Relaxed structures: Fd-3m Ca2Ta2O7(110) on P21/m HfS3(001)

1 cell of Ca2Ta2O7(110) on 4 of HfS3(001), with [1-10] along [010]; the film is strained by −2.1% and −2.5% in the plane and +1.5% along its normal. The learned potential PET-MAD placed the film on the substrate, for up to three pairs of terminations. DFT then relaxed up to 6 Å on each side of the interface, with the rest of the substrate held and the rest of the film rigid, and the same atoms of each slab alone.

The interface (20 Ca, 24 Hf, 70 O, 72 S and 20 Ta atoms), relaxed in r2SCAN+rVV10:
206
Lattice="7.1818 0 0 0 10.1914 0 0 0 60.48" pbc="T T F"
S 0.893 1.917 7.534
S 4.484 1.917 7.534
S 0.899 4.937 7.525
S 4.49 4.937 7.525
S 0.893 7.012 7.534
S 4.484 7.012 7.534
S 0.899 10.032 7.525
S 4.49 10.032 7.525
Hf 2.691 0.877 9.084
Hf 6.282 0.877 9.084
Hf 2.691 5.973 9.084
Hf 6.282 5.973 9.084
S 2.692 3.425 9.984
S 6.283 3.425 9.984
S 2.692 8.521 9.984
S 6.283 8.521 9.984
S 0.897 0.874 10.932
S 4.488 0.874 10.932
S 0.897 5.97 10.932
S 4.488 5.97 10.932
Hf 0.898 3.423 11.829
Hf 4.489 3.423 11.829
Hf 0.898 8.519 11.829
Hf 4.489 8.519 11.829
S 2.693 2.38 13.374
S 6.284 2.38 13.374
S 2.693 4.452 13.39
S 6.284 4.452 13.39
S 2.693 7.475 13.374
S 6.284 7.475 13.374
S 2.693 9.548 13.39
S 6.284 9.548 13.39
S 0.898 1.025 16.432
S 4.489 1.025 16.432
S 0.898 3.098 16.448
S 4.489 3.098 16.448
S 0.898 6.12 16.432
S 4.489 6.12 16.432
S 0.898 8.193 16.448
S 4.489 8.193 16.448
Hf 2.693 2.054 17.993
Hf 6.284 2.054 17.993
Hf 2.693 7.149 17.993
Hf 6.284 7.149 17.993
S 2.693 4.603 18.894
S 6.284 4.603 18.894
S 2.693 9.698 18.894
S 6.284 9.698 18.894
S 0.898 2.053 19.846
S 4.489 2.053 19.846
S 0.898 7.149 19.846
S 4.489 7.149 19.846
Hf 0.898 4.602 20.748
Hf 4.489 4.602 20.748
Hf 0.898 9.698 20.748
Hf 4.489 9.698 20.748
S 2.693 0.535 22.308
S 6.284 0.535 22.308
S 2.693 3.558 22.293
S 6.284 3.558 22.293
S 2.693 5.631 22.308
S 6.284 5.631 22.308
S 2.693 8.654 22.293
S 6.284 8.654 22.293
S 0.898 2.203 25.351
S 4.489 2.203 25.351
S 0.898 4.276 25.366
S 4.489 4.276 25.366
S 0.898 7.299 25.351
S 4.489 7.299 25.351
S 0.898 9.372 25.366
S 4.489 9.372 25.366
Hf 2.693 3.232 26.912
Hf 6.284 3.232 26.912
Hf 2.693 8.328 26.912
Hf 6.284 8.328 26.912
S 2.693 0.683 27.818
S 6.284 0.694 27.813
S 2.693 5.773 27.817
S 6.284 5.785 27.818
S 0.898 3.233 28.77
S 4.488 3.233 28.77
S 0.897 8.319 28.765
S 4.489 8.319 28.765
Hf 0.894 0.691 29.684
Hf 4.491 0.691 29.684
Hf 0.896 5.764 29.663
Hf 4.489 5.764 29.663
S 6.283 9.791 31.126
S 2.693 1.73 31.247
S 6.284 4.693 31.189
S 2.692 6.839 31.167
S 2.692 9.844 31.227
S 6.284 1.666 31.308
S 2.693 4.753 31.252
S 6.283 6.769 31.289
O 0.589 8.6 33.618
O 4.779 8.599 33.617
Ta 6.275 7.601 34.041
Ca 2.683 7.381 34.058
O 0.466 6.006 34.292
O 4.902 6.006 34.292
O 2.683 4.873 35.257
O 6.274 4.002 35.596
Ca 0.914 9.915 35.722
Ca 4.453 9.915 35.723
O 2.684 1.375 35.775
Ta 0.809 4.874 35.78
Ta 4.557 4.874 35.779
O 6.274 8.024 35.874
O 2.684 8.431 35.88
O 6.274 0.804 35.959
O 1.238 3.492 37.133
O 4.129 3.492 37.133
O 0.579 6.086 37.158
O 4.787 6.086 37.158
Ta 2.684 2.189 37.409
Ca 6.274 2.208 37.589
Ta 6.274 7.4 37.759
Ca 2.683 7.461 37.85
O 1.292 0.966 38.097
O 4.074 0.966 38.098
O 0.504 8.584 38.129
O 4.862 8.584 38.13
O 6.274 0.43 39.525
O 2.684 2.917 39.537
O 6.274 3.47 39.509
O 6.274 6.589 39.509
O 2.683 9.155 39.542
Ta 0.903 9.963 39.539
Ta 4.463 9.962 39.54
Ca 0.942 4.673 39.552
Ca 4.424 4.673 39.551
O 2.683 6.066 39.551
O 1.275 0.987 40.972
O 4.09 0.986 40.974
O 0.499 8.642 40.969
O 4.866 8.643 40.972
Ta 2.683 2.266 41.394
Ca 6.273 2.271 41.395
Ca 2.683 7.361 41.394
Ta 6.274 7.364 41.392
O 1.278 3.55 41.815
O 4.087 3.548 41.817
O 0.498 6.083 41.815
O 4.869 6.081 41.814
O 6.273 1.018 43.261
O 2.681 1.573 43.26
O 6.274 4.077 43.258
Ta 0.888 4.816 43.26
Ta 4.478 4.816 43.26
O 2.683 5.557 43.263
O 6.277 8.056 43.261
O 2.683 8.614 43.261
Ca 0.886 9.911 43.259
Ca 4.48 9.91 43.262
O 1.276 3.547 44.707
O 4.09 3.547 44.703
O 0.499 6.082 44.709
O 4.866 6.083 44.707
Ta 2.683 2.269 45.127
Ca 6.274 2.266 45.129
Ca 2.682 7.367 45.129
Ta 6.274 7.361 45.128
O 1.278 0.986 45.549
O 4.089 0.987 45.55
O 4.869 8.645 45.549
O 0.497 8.644 45.552
O 6.274 0.461 46.998
O 2.686 2.961 46.996
O 6.274 3.519 46.996
Ca 0.889 4.815 46.997
Ca 4.477 4.815 46.994
O 2.682 6.113 46.996
O 6.272 6.669 46.995
O 2.683 9.173 46.993
Ta 0.887 9.912 46.995
Ta 4.479 9.912 46.995
O 1.292 0.953 48.407
O 4.074 0.953 48.407
O 0.519 8.573 48.414
O 4.845 8.572 48.416
Ca 2.683 7.492 48.731
Ta 6.274 7.412 48.794
Ca 6.274 2.203 48.888
Ta 2.684 2.197 49.045
O 0.562 6.085 49.347
O 4.804 6.085 49.347
O 1.235 3.494 49.389
O 4.134 3.49 49.391
O 6.271 0.796 50.539
O 2.681 1.402 50.706
Ta 0.811 4.867 50.735
Ta 4.558 4.867 50.735
O 6.278 8.069 50.659
O 2.682 8.45 50.709
O 6.276 3.991 50.926
Ca 0.934 9.978 50.87
Ca 4.427 9.979 50.876
O 2.685 4.864 51.263
O 0.454 5.991 52.229
O 4.918 5.987 52.231
Ca 2.682 7.393 52.54
Ta 6.275 7.588 52.466
O 0.583 8.541 52.984
O 4.78 8.538 52.976

The strained slab of Fd-3m Ca2Ta2O7(110) alone (20 Ca, 70 O and 20 Ta atoms), relaxed in r2SCAN+rVV10:
110
Lattice="7.1818 0 0 0 10.1914 0 0 0 33.6" pbc="T T F"
O 0.581 8.517 7.086
O 4.779 8.516 7.087
Ca 2.68 7.375 7.509
Ta 6.271 7.564 7.6
O 0.447 5.966 7.818
O 4.916 5.965 7.817
O 2.681 4.852 8.793
O 6.272 3.981 9.159
Ca 0.912 9.912 9.207
Ca 4.448 9.912 9.203
O 2.681 1.367 9.308
Ta 0.808 4.858 9.315
Ta 4.554 4.858 9.315
O 6.271 8.053 9.398
O 2.68 8.403 9.353
O 6.27 0.781 9.496
O 1.237 3.486 10.679
O 4.125 3.486 10.679
O 0.572 6.085 10.681
O 4.789 6.085 10.68
Ta 2.681 2.179 10.945
Ca 6.271 2.193 11.119
Ta 6.271 7.394 11.293
Ca 2.681 7.459 11.354
O 1.289 0.958 11.631
O 4.071 0.958 11.633
O 0.504 8.574 11.656
O 4.857 8.574 11.658
O 6.271 3.463 13.042
O 6.271 6.585 13.036
O 6.271 0.419 13.057
O 2.681 2.909 13.07
Ca 0.942 4.663 13.076
Ca 4.419 4.663 13.076
O 2.68 6.065 13.066
O 2.68 9.145 13.07
Ta 0.901 9.953 13.068
Ta 4.46 9.952 13.069
O 1.273 0.977 14.502
O 4.088 0.976 14.504
O 0.497 8.632 14.499
O 4.864 8.633 14.502
Ta 2.681 2.256 14.924
Ca 6.27 2.261 14.925
Ca 2.681 7.351 14.924
Ta 6.271 7.354 14.922
O 1.275 3.54 15.345
O 4.085 3.538 15.347
O 0.496 6.073 15.345
O 4.866 6.072 15.345
O 6.27 1.008 16.791
O 2.678 1.563 16.79
O 6.272 4.067 16.788
Ta 0.886 4.806 16.791
Ta 4.476 4.807 16.79
O 2.68 5.547 16.793
O 6.274 8.046 16.791
O 2.681 8.604 16.791
Ca 0.883 9.901 16.789
Ca 4.477 9.901 16.793
O 1.273 3.537 18.237
O 4.088 3.537 18.233
O 0.497 6.072 18.239
O 4.864 6.073 18.237
Ta 2.68 2.259 18.657
Ca 6.271 2.256 18.659
Ca 2.679 7.357 18.66
Ta 6.271 7.351 18.659
O 1.275 0.976 19.079
O 4.087 0.977 19.08
O 0.494 8.634 19.082
O 4.866 8.635 19.08
O 6.271 0.452 20.528
O 2.683 2.951 20.526
O 6.271 3.509 20.526
Ca 0.886 4.805 20.527
Ca 4.474 4.805 20.524
O 2.679 6.103 20.526
O 6.269 6.659 20.525
O 2.681 9.163 20.523
Ta 0.885 9.902 20.525
Ta 4.476 9.902 20.525
O 1.289 0.943 21.937
O 4.072 0.943 21.937
O 0.516 8.563 21.944
O 4.842 8.562 21.946
Ta 6.271 7.402 22.325
Ca 2.68 7.482 22.261
Ca 6.271 2.193 22.418
Ta 2.682 2.187 22.575
O 1.233 3.484 22.919
O 4.131 3.48 22.922
O 0.559 6.075 22.878
O 4.801 6.075 22.878
O 6.269 0.786 24.069
O 2.678 1.392 24.236
O 6.275 8.06 24.189
O 2.679 8.44 24.239
Ta 0.809 4.857 24.265
Ta 4.555 4.857 24.265
Ca 0.932 9.969 24.4
Ca 4.424 9.969 24.406
O 6.274 3.982 24.456
O 2.682 4.855 24.793
O 0.452 5.982 25.759
O 4.915 5.977 25.761
Ta 6.273 7.578 25.996
Ca 2.68 7.384 26.07
O 0.58 8.531 26.514
O 4.778 8.528 26.506
